Relaxed structures: Fm-3m Pt(111) on C2/m HgCdO2(100)

10 cells of Pt(111) on 3 of HgCdO2(100), with [2-31] along [011]; the film is strained by +4.1% and −3.8% in the plane and −0.2% along its normal. The learned potential PET-MAD placed the film on the substrate, for up to three pairs of terminations. DFT then relaxed up to 6 Å on each side of the interface, with the rest of the substrate held and the rest of the film rigid, and the same atoms of each slab alone.

The interface (Cd24Hg24O48Pt60), relaxed in r2SCAN+rVV10:
156
Lattice="3.4633 6.4658 0 -6.9265 6.4658 0 0 0 48" pbc="T T F"
O -1.731 3.6 6.576
O 1.733 3.6 6.576
O -1.731 10.066 6.576
Hg -5.194 5.488 7.1
Hg -1.73 5.488 7.1
Hg 1.733 5.488 7.1
Cd 0 2.368 7.208
Cd -3.464 8.834 7.208
Cd 0 8.834 7.208
O -5.196 7.388 7.651
O -1.732 7.388 7.651
O 1.731 7.388 7.651
O 0.001 2.713 9.453
O -3.463 9.179 9.453
O 0.001 9.179 9.453
Cd -5.196 7.796 9.987
Cd -1.732 7.796 9.987
Cd 1.731 7.796 9.987
Hg -3.463 4.574 10.065
Hg 0 4.574 10.065
Hg -3.463 11.04 10.065
O -3.465 6.443 10.659
O -0.001 6.443 10.659
O -3.465 12.909 10.659
O -1.732 1.889 12.228
O -5.195 8.355 12.228
O -1.732 8.355 12.228
Cd 0 0.526 12.913
Hg -1.732 3.759 12.913
Hg 1.732 3.759 12.913
Cd -3.463 6.992 12.913
Cd 0 6.991 12.913
Hg -1.732 10.224 12.913
O -5.195 5.628 13.599
O -1.732 5.628 13.599
O 1.732 5.628 13.599
O 0 1.137 15.142
O -3.463 7.603 15.142
O 0 7.603 15.142
Hg 0 3.007 15.827
Cd -5.195 6.24 15.827
Cd -1.732 6.24 15.827
Cd 1.732 6.24 15.827
Hg -3.463 9.473 15.827
Hg 0 9.473 15.827
O -3.463 4.877 16.513
O 0 4.877 16.513
O -3.463 11.342 16.513
O -5.195 6.851 18.055
O -1.732 6.851 18.055
O 1.732 6.851 18.055
Hg -1.732 2.255 18.741
Cd -3.463 5.488 18.741
Cd 0 5.488 18.741
Hg -5.195 8.721 18.741
Hg -1.732 8.721 18.741
Cd -3.463 11.954 18.741
O -1.732 4.125 19.427
O 1.732 4.125 19.427
O -1.732 10.591 19.427
O -3.463 6.099 20.969
O 0 6.099 20.969
O -3.463 12.565 20.969
Hg 0 1.503 21.655
Cd -1.732 4.736 21.655
Cd 1.732 4.736 21.655
Hg -3.463 7.969 21.655
Hg 0 7.969 21.655
Cd -1.732 11.202 21.655
O -3.463 3.373 22.341
O 0 3.373 22.341
O -3.463 9.839 22.341
O -5.171 5.34 23.889
O -1.729 5.317 23.888
O 1.727 5.311 23.882
Cd -3.451 3.933 24.541
Cd -0.006 3.902 24.528
Cd -3.447 10.436 24.526
Hg 1.728 7.139 24.619
Hg -5.166 7.185 24.604
Hg -1.737 7.171 24.58
O -1.737 9.044 25.225
O -5.159 9.056 25.244
O -1.744 2.529 25.302
O -0.026 4.48 26.693
O -3.406 11.123 26.713
O -3.43 4.495 26.754
Hg -0.092 6.319 27.408
Cd -1.744 9.741 27.404
Cd -5.102 9.861 27.409
Cd -1.751 3.163 27.483
Hg -3.47 6.367 27.465
Hg -6.838 6.459 27.665
O -3.456 8.328 28.007
O 0.166 2.035 28.081
O -0.203 8.202 28.097
Pt 0.656 2.44 30.067
Pt 0.044 5.075 30.111
Pt -0.635 7.72 30.096
Pt -3.455 8.34 30.067
Pt -4.103 10.952 30.063
Pt -1.993 3.198 30.249
Pt -2.763 5.713 30.155
Pt -5.478 6.36 30.186
Pt 2.012 6.999 30.21
Pt -1.363 10.284 30.18
Pt -4.7 9.365 32.281
Pt 0.175 0.965 32.434
Pt -0.466 3.581 32.449
Pt 1.586 5.497 32.442
Pt -1.153 6.18 32.353
Pt -3.957 6.794 32.412
Pt -1.926 8.735 32.375
Pt -3.283 4.228 32.471
Pt 0.877 8.111 32.466
Pt -2.611 11.311 32.451
Pt 1.089 3.984 34.643
Pt -2.393 7.219 34.618
Pt -5.162 7.882 34.622
Pt -3.116 9.794 34.639
Pt -1.018 2.067 34.667
Pt -1.696 4.657 34.651
Pt -4.492 5.299 34.67
Pt 3.141 5.942 34.677
Pt 0.362 6.575 34.661
Pt -0.349 9.173 34.658
Pt 0.567 2.486 36.876
Pt -2.203 3.133 36.876
Pt -0.125 5.073 36.876
Pt -2.896 5.719 36.876
Pt -5.667 6.366 36.876
Pt 1.953 7.013 36.876
Pt -0.818 7.659 36.876
Pt -3.589 8.306 36.876
Pt -1.511 10.245 36.876
Pt -4.281 10.892 36.876
Pt 0.086 0.971 39.115
Pt -0.607 3.558 39.115
Pt -3.377 4.204 39.115
Pt 1.471 5.497 39.115
Pt -1.3 6.144 39.115
Pt -4.07 6.791 39.115
Pt 0.778 8.084 39.115
Pt -1.992 8.73 39.115
Pt -4.763 9.377 39.115
Pt -2.685 11.317 39.115
Pt -1.08 2.042 41.395
Pt 0.998 3.982 41.395
Pt -1.772 4.629 41.395
Pt -4.543 5.275 41.395
Pt 3.076 5.922 41.395
Pt 0.306 6.569 41.395
Pt -2.465 7.215 41.395
Pt -5.235 7.862 41.395
Pt -0.387 9.155 41.395
Pt -3.157 9.801 41.395

The strained slab of Fm-3m Pt(111) alone (Pt60), relaxed in r2SCAN+rVV10:
60
Lattice="3.4633 6.4658 0 -6.9265 6.4658 0 0 0 25.6" pbc="T T F"
Pt 0.779 2.5 7.218
Pt -1.992 3.147 7.218
Pt 0.087 5.087 7.218
Pt -2.684 5.733 7.219
Pt -5.455 6.38 7.218
Pt 2.164 7.026 7.218
Pt -0.606 7.673 7.218
Pt -3.377 8.32 7.218
Pt -1.299 10.259 7.218
Pt -4.069 10.906 7.218
Pt 0.251 0.964 9.483
Pt -0.442 3.55 9.484
Pt -3.212 4.197 9.483
Pt 1.636 5.49 9.484
Pt -1.134 6.137 9.483
Pt -3.905 6.783 9.484
Pt 0.944 8.076 9.484
Pt -1.827 8.723 9.483
Pt -4.598 9.369 9.483
Pt -2.52 11.309 9.484
Pt -0.968 2.038 11.703
Pt 1.11 3.977 11.703
Pt -1.66 4.624 11.704
Pt -4.431 5.271 11.704
Pt 0.418 6.564 11.704
Pt -2.353 7.21 11.703
Pt -5.123 7.857 11.703
Pt -0.275 9.15 11.703
Pt -3.046 9.797 11.703
Pt -3.738 12.383 11.704
Pt 0.603 2.469 13.918
Pt -2.168 3.116 13.918
Pt -0.09 5.056 13.918
Pt -2.861 5.702 13.918
Pt -5.631 6.349 13.918
Pt 1.988 6.995 13.918
Pt -0.783 7.642 13.918
Pt -3.553 8.289 13.918
Pt -1.475 10.228 13.918
Pt -4.246 10.875 13.918
Pt 0.121 0.954 16.156
Pt -0.571 3.541 16.156
Pt -3.342 4.187 16.156
Pt 1.507 5.48 16.156
Pt -1.264 6.127 16.156
Pt -4.035 6.773 16.156
Pt 0.814 8.067 16.156
Pt -1.957 8.713 16.156
Pt -4.727 9.36 16.156
Pt -2.649 11.3 16.156
Pt -1.044 2.025 18.436
Pt 1.034 3.965 18.436
Pt -1.737 4.612 18.436
Pt -4.507 5.258 18.436
Pt 3.112 5.905 18.436
Pt 0.341 6.551 18.436
Pt -2.429 7.198 18.436
Pt -5.2 7.845 18.436
Pt -0.351 9.138 18.436
Pt -3.122 9.784 18.436
